Relaxed surfaces of Zn4N3F9H6Cd2 (Cmc21)

Miller indices refer to the conventional cell with roughly a = 6.2 Å, b = 8.7 Å, c = 21.3 Å. A slab's termination, or an adsorbate's site, needn't be the most stable one. Unless it was free, the lattice is the bulk crystal's, which may come from another functional.

A (110) slab (12 Cd, 54 F, 36 H, 18 N and 24 Zn atoms), relaxed in r2SCAN with the first 48 atoms held:
144
Lattice="5.2141 0 0 0 20.8759 0 0 0 28.6424" pbc="T T F"
H 0.021 7.711 12.179
H 0.004 14.52 12.191
H 5.096 0.701 12.283
Zn 0.963 5.434 12.483
Zn 0.927 12.238 12.511
Zn 0.933 19.411 12.506
N 0.288 7.153 12.984
N 0.262 13.969 13.003
N 0.12 0.159 13.109
F 2.835 1.622 13.091
F 0.173 3.77 13.069
F 2.804 5.246 13.125
F 2.853 8.891 13.118
F 2.772 12.06 13.138
F 2.813 15.684 13.118
F 0.163 17.731 13.076
F 5.199 10.684 13.209
F 2.792 19.328 13.162
H 0.981 7.711 13.473
H 0.964 14.52 13.486
H 0.84 0.701 13.576
Zn 3.766 0.017 14.271
Cd 3.761 7.032 14.274
Cd 3.739 13.859 14.291
Cd 3.657 3.421 14.351
Zn 3.63 10.455 14.372
Cd 3.635 17.47 14.368
H 1.341 11.139 15.066
H 1.218 4.082 15.156
H 1.201 18.149 15.169
F 2.197 0.246 15.434
F 4.624 1.622 15.505
F 4.582 5.246 15.524
F 4.604 8.891 15.48
N 2.062 10.597 15.534
F 4.592 15.684 15.517
F 4.543 19.328 15.525
N 1.92 3.531 15.639
F 2.018 7.293 15.566
F 4.561 12.06 15.551
F 2.009 14.208 15.573
N 1.894 17.591 15.659
Zn 1.255 1.801 16.132
Zn 1.249 8.973 16.136
Zn 1.219 15.872 16.159
H 2.3 11.139 16.359
H 2.178 4.082 16.452
H 2.16 18.149 16.464
H 1.086 7.308 6.888
H 1.293 13.746 6.939
H 1.142 0.023 7.045
N 1.537 7.139 7.779
H 2.211 7.892 7.919
N 1.564 13.821 7.912
N 1.363 0.207 8.018
H 1.947 1.041 8.027
Zn 2.278 5.443 8.012
H 2.212 14.605 7.981
F 1.574 3.743 8.201
F 4.175 5.31 8.162
F 3.969 15.715 8.215
F 3.973 1.885 8.254
F 4.082 8.831 8.286
F 1.636 17.837 8.286
F 1.372 10.5 8.371
F 4.102 12.053 8.423
F 4.142 19.451 8.432
Zn 2.181 12.192 8.689
Zn 2.234 19.584 8.838
Zn 4.927 0.393 9.033
Cd 5.025 14.069 9.163
Cd 4.958 17.419 9.183
Cd 5.122 7.142 9.283
Zn 4.885 10.321 9.263
Cd 4.959 3.504 9.4
F 3.455 0.213 10.406
H 2.558 4.168 10.409
F 0.751 1.638 10.491
F 0.842 5.322 10.482
F 1.125 12.145 10.515
F 0.826 15.649 10.51
F 3.351 7.177 10.596
F 0.811 8.791 10.581
F 3.378 14.043 10.6
F 1.162 19.234 10.561
N 3.288 3.573 10.786
N 3.724 10.478 10.805
H 3.181 11.332 10.882
N 3.583 17.432 10.855
H 2.932 18.209 10.874
Zn 2.601 1.813 11.133
Zn 2.658 8.911 11.107
Zn 2.659 15.775 11.113
H 3.595 4.048 11.628
H 4.319 10.496 11.63
H 4.198 17.573 11.652
H 3.077 0.058 17.013
H 3.198 7.135 16.991
H 3.8 14.485 17.015
Zn 4.737 5.337 17.53
Zn 4.795 12.251 17.51
Zn 4.737 19.349 17.536
N 3.672 0.04 17.837
H 4.215 0.894 17.76
N 3.813 6.994 17.788
H 4.464 7.771 17.769
N 4.108 14.011 17.856
F 4.018 3.605 18.043
F 4.045 17.615 18.046
F 1.057 1.707 18.127
F 1.356 5.212 18.132
F 1.02 8.796 18.082
F 1.371 19.229 18.061
F 3.94 10.651 18.237
F 1.431 12.076 18.151
H 4.838 14.606 18.233
F 1.339 15.76 18.16
Cd 2.437 13.941 19.242
Cd 2.274 17.58 19.36
Zn 2.511 20.759 19.379
Cd 2.371 3.631 19.48
Cd 2.438 6.981 19.459
Zn 2.469 10.831 19.609
Zn 5.162 9.146 19.804
Zn 0.001 1.754 19.954
F 3.294 1.615 20.22
F 3.254 9.013 20.21
F 0.81 0.062 20.272
F 3.427 5.277 20.427
F 0.546 7.399 20.356
F 3.423 12.323 20.389
F 0.607 14.18 20.442
F 3.314 19.269 20.356
F 3.22 15.748 20.48
N 0.819 10.645 20.625
H 0.235 11.479 20.615
Zn 5.118 15.881 20.631
N 0.618 3.383 20.73
H 5.184 4.167 20.662
H 5.185 18.33 20.723
N 0.645 17.577 20.864
H 1.039 10.461 21.597
H 0.889 3.308 21.703
H 1.096 17.746 21.755

A (001) slab (4 Cd, 18 F, 12 H, 6 N and 8 Zn atoms), relaxed in r2SCAN with the first 24 atoms held:
48
Lattice="5.2141 0 0 -1.5161 4.9888 0 0 0 34.3347" pbc="T T F"
Cd -1.453 4.942 12.6
N 0.288 3.651 12.721
F 3.535 1.245 12.862
H 0.021 2.846 13.279
H 0.981 4.141 13.279
F 0.906 1.159 14.459
Zn 2.765 1.815 14.541
F 2.853 3.785 14.459
Zn 5.146 0.051 16.023
N 3.578 1.213 16.165
F -0.015 3.876 16.252
H 2.857 0.745 16.707
H 3.816 2.038 16.707
F 0.863 1.23 17.628
F 2.772 3.805 17.628
Zn 0.927 3.178 17.807
Cd -1.475 4.959 19.427
N 0.262 3.671 19.537
F 3.525 1.252 19.776
H 0.004 2.858 20.088
H 0.964 4.154 20.088
F 0.894 1.196 21.253
F 2.813 3.786 21.253
Zn 2.735 1.838 21.44
F 0.918 1.196 7.264
F 2.821 3.762 7.264
Zn 2.459 2.042 7.812
Cd 5.162 0.038 8.867
N 3.431 1.322 9.277
F 0.178 3.733 9.362
H 2.8 0.784 9.862
H 3.762 2.082 9.862
F 0.854 1.202 10.855
F 2.796 3.822 10.855
Zn 0.968 3.148 10.994
Cd 5.133 0.06 22.981
N 3.403 1.343 23.174
F 0.106 3.787 23.477
H 2.706 0.853 23.725
H 3.669 2.152 23.725
F 0.836 1.252 24.946
F 2.743 3.825 24.946
Zn 0.889 3.206 25.14
Zn -1.455 4.944 26.343
N 0.047 3.83 26.774
F 3.938 0.946 27.075
H -0.26 3.026 27.32
H 0.727 4.357 27.32

A (113) slab (12 Cd, 54 F, 36 H, 18 N and 24 Zn atoms), relaxed in r2SCAN with the first 48 atoms held:
144
Lattice="5.2141 0 0 -0.6657 25.6864 0 0 0 25.6484" pbc="T T F"
F 3.048 8.272 11.244
F 4.712 3.983 11.408
F 1.023 12.514 11.376
F 4.385 16.829 11.404
F 0.678 25.352 11.384
F 2.351 20.958 11.463
Zn 3.293 22.628 11.802
Zn 0.267 5.681 11.923
Zn 1.814 14.207 11.869
F 0.26 9.349 12.104
F 3.926 0.897 12.199
Cd 4.508 11.483 12.215
F -0.075 22.118 12.207
Cd 2.969 3.018 12.305
F 3.655 13.681 12.282
F 1.756 18.177 12.264
Zn 0.782 20.094 12.275
F 2.126 5.231 12.408
Zn 2.106 9.129 12.718
Zn 0.553 0.676 12.829
Zn 3.616 17.862 12.846
H 0.872 16.235 12.949
H 2.371 24.669 12.872
H 4.43 7.57 13.003
H 3.708 20.245 13.238
N 2.628 23.748 13.211
N 2.77 10.822 13.326
H 2.068 11.551 13.254
N 1.139 15.313 13.278
N 4.429 19.533 13.303
N 1.228 2.365 13.425
H 0.535 3.103 13.352
N 4.668 6.649 13.359
H 3.331 23.914 13.924
H 1.831 15.481 14.001
H 0.175 6.817 14.054
Zn 3.101 5.857 14.22
F 2.169 7.848 14.197
F 0.219 12.283 14.232
F 1.714 20.711 14.169
Cd 0.891 22.908 14.193
F 3.878 3.855 14.328
H 3.028 10.797 14.307
Cd 4.611 14.463 14.256
H 4.666 19.492 14.289
F -0.034 25.075 14.303
H 1.495 2.349 14.404
F 3.703 16.647 14.399
F 1.139 7.018 7.437
F 2.612 15.549 7.368
F 1.795 1.55 7.496
F 3.331 10.09 7.481
F 3.99 23.885 7.5
F -0.359 18.796 7.557
H 3.617 1.073 7.841
F 1.683 12.254 7.938
H 1.491 18.402 7.945
Zn 3.551 17.194 8
Zn -0.174 25.584 7.964
F 0.179 3.705 8.072
H 2.219 5.621 8.201
Zn 2.065 8.631 8.152
H 0.032 9.844 8.192
Cd 1.035 14.296 8.246
Cd 4.789 5.772 8.344
H 3.681 14.181 8.32
F 3.354 21.052 8.295
H 0.122 22.755 8.429
Zn 2.566 22.852 8.356
F 1.435 24.732 8.371
Zn 2.012 3.181 8.459
Zn 3.478 11.733 8.455
F -0.094 16.282 8.49
N 4.321 1.011 8.576
Zn -0.057 20.386 8.573
H 4.668 1.959 8.712
N 2.783 4.935 8.703
F 3.662 7.738 8.658
N 4.271 13.469 8.749
N 2.179 18.293 8.69
N 0.806 22.096 8.797
H 2.536 19.225 8.893
N 0.649 9.614 8.971
H 0.998 10.507 9.308
H 2.652 5.177 9.685
H 4.218 13.663 9.748
H 0.771 22.233 9.808
Cd 3.082 0.199 10.148
Zn 4.633 8.751 10.207
F 3.62 10.805 10.238
F 1.799 15.207 10.216
Cd 0.942 17.402 10.228
F 3.226 23.645 10.164
F 2.142 2.347 10.295
F 0.309 6.743 10.311
F 0.01 19.557 10.425
F 1.588 5.314 15.365
F 4.688 9.544 15.545
F 2.922 13.838 15.512
F 4.442 22.353 15.531
F 3.167 1.025 15.649
F 0.831 17.987 15.563
Zn 0.287 11.251 15.845
Zn 1.77 19.649 15.767
Zn 3.956 2.761 15.903
F 4.001 6.415 16.241
F 3.592 19.099 16.182
F 0.602 2.273 16.283
F 2.104 10.68 16.26
F 1.771 23.639 16.338
Cd 1.381 0.034 16.439
Cd 2.942 8.499 16.358
F 0.259 15.226 16.384
Zn 4.469 17.114 16.399
Zn 0.614 6.068 16.87
H 4.727 13.348 16.927
H 1.087 21.789 16.854
Zn 2.108 14.815 16.968
Zn 3.592 23.273 17.001
H 3.21 4.749 17.092
N 1.278 20.853 17.2
N -0.246 12.426 17.278
N 3.313 3.787 17.399
N 2.922 16.475 17.459
H 2.181 17.173 17.455
N 1.287 7.721 17.561
H 0.556 8.427 17.606
N 4.263 24.952 17.624
H 3.543 25.668 17.602
Zn 1.642 2.988 17.868
Cd 4.656 20.021 17.912
H 1.972 20.987 17.927
Cd 3.168 11.543 18.024
H 0.47 12.6 17.977
H 4 3.817 18.142
F 0.593 4.597 18.182
F -0.032 17.995 18.219
F 3.6 9.513 18.372
F 2.116 13.415 18.362
H 3.264 16.455 18.415
F 3.608 21.854 18.369
F 1.824 1.216 18.451
H 1.652 7.652 18.506
H -0.614 24.938 18.581

A (112) slab (12 Cd, 54 F, 36 H, 18 N and 24 Zn atoms), relaxed in r2SCAN with the first 69 atoms held:
144
Lattice="5.2141 0 0 -2.1818 23.1377 0 0 0 29.5439" pbc="T T F"
N 1.804 7.031 11.547
F 2.379 12.502 11.478
F 3.196 18.686 11.691
H 0.118 11.322 11.81
Zn -1.249 20.447 11.901
Zn 2.771 0.844 12.079
H 2.734 3.323 12.183
H 2.497 7.323 12.229
N 3.436 2.617 12.381
F 4.369 8.54 12.417
F -0.173 14.431 12.425
F 0.61 20.09 12.457
H 2.914 22.498 12.634
Cd 0.063 6.365 12.66
Cd 1.453 17.894 12.744
F 0.884 4.215 13.017
F 2.41 15.787 13.011
N 3.152 21.653 13.145
F 1.501 10.119 13.273
Zn 2.443 11.823 13.313
H 3.694 2.765 13.352
Zn -0.963 15.679 13.671
F -0.926 11.391 13.802
H -0.981 18.161 13.76
H -1.341 21.94 13.8
F 0.653 22.98 13.76
F 3.535 6.044 13.937
H 1.52 14.02 14.009
N -0.288 17.446 13.961
Zn 1.584 21.023 14.132
Zn -0.068 9.411 14.223
F 0.906 7.522 14.548
N 1.778 13.172 14.504
F 2.361 19.071 14.589
F 0.173 1.79 14.667
Zn 0.963 3.544 14.855
H -0.021 17.602 14.927
H 2.857 9.729 15.145
Zn 2.765 7.313 15.176
H 2.48 13.461 15.177
N 3.578 9.039 15.333
F -0.884 14.67 15.347
F 0.015 20.729 15.28
F 2.804 3.098 15.354
H 0.021 5.73 15.563
Cd 0.041 12.517 15.618
Cd 3.657 0.923 15.673
F 2.442 21.939 15.938
N 0.288 4.879 16.048
F 0.863 10.35 15.98
F 1.679 16.535 16.192
H 3.816 9.171 16.311
Zn 2.449 18.296 16.402
Zn -0.927 21.83 16.58
H 1.218 1.172 16.684
H 0.981 5.172 16.73
N 1.92 0.466 16.882
F 2.853 6.389 16.918
F 3.525 12.28 16.926
F -0.906 17.939 16.959
H 1.398 20.346 17.135
Cd 3.761 4.214 17.161
Cd -0.063 15.742 17.245
F 4.582 2.064 17.518
F 0.894 13.635 17.512
N 1.636 19.502 17.646
F -0.015 7.968 17.774
Zn 0.927 9.672 17.814
H 2.178 0.613 17.853
F -0.561 20.794 7.401
H 1.199 0.884 7.615
F 1.138 10.415 7.992
F 0.192 15.572 8.103
H 0.517 19.529 8.222
F 2.094 21.974 8.41
F 2.274 6.506 8.479
Cd 1.552 8.449 8.484
Cd 3.064 19.803 8.476
N 1.462 0.642 8.564
F -1.43 17.764 8.555
Zn 0.196 22.112 8.63
H 2.023 15.139 8.674
H 2.044 1.405 8.906
F 3.174 12.305 8.863
Zn -1.083 14.047 8.908
N 1.111 19.044 8.893
Zn 0.409 17.237 8.955
H 3.063 16.203 9.342
F 0.597 13.377 9.419
N 2.742 15.238 9.391
F 4.071 2.015 9.481
F -0.38 8.079 9.454
Zn 5.068 0.377 9.64
Zn 1.535 11.525 9.661
H 0.859 19.437 9.798
F -0.917 21.004 10.053
F 1.691 3.966 10.202
F 2.443 9.593 10.187
Zn 2.445 5.729 10.272
H -0.752 11.819 10.543
Zn -0.885 9.456 10.683
N -0.047 11.143 10.822
F 1.429 22.76 10.818
F 4.272 5.319 10.861
F 0.606 16.822 10.898
Cd -0.115 3.193 11.088
H 1.514 7.91 11.134
Cd 1.593 14.668 11.132
F 0.906 0.909 11.412
F 2.735 9.137 18.234
Zn 2.736 13.483 18.219
F 1.922 3.813 18.264
H 2.315 19.783 18.341
H 0.187 11.949 18.441
F -0.817 21.196 18.536
N 3.497 15.193 18.597
H 2.771 15.909 18.607
Zn 0.215 18.609 18.572
Zn 3.549 7.213 18.744
F 4.51 5.434 18.997
N 0.389 11.107 18.973
F 0.919 16.869 18.962
Zn 0.274 1.941 19.246
H -1.311 15.223 19.527
F 2.115 1.335 19.615
Zn 1.122 4.927 19.702
H 1.212 7.299 19.718
H 1.083 11.405 19.651
F 4.809 0.154 19.806
Cd 3.763 10.375 19.777
F 2.747 12.282 19.819
N 1.972 6.638 19.874
F -1.178 18.823 19.852
Cd 0.637 22.515 20.115
Zn -1.657 20.603 20.347
F 1.67 20.551 20.316
F 4.168 8.401 20.428
N 0.265 3.379 20.576
H 2.292 6.834 20.817
H 4.551 3.672 20.863
H 0.723 3.018 21.405
N -0.712 21.679 21.621
H -1.303 22.356 22.086
H -0.212 21.152 22.326
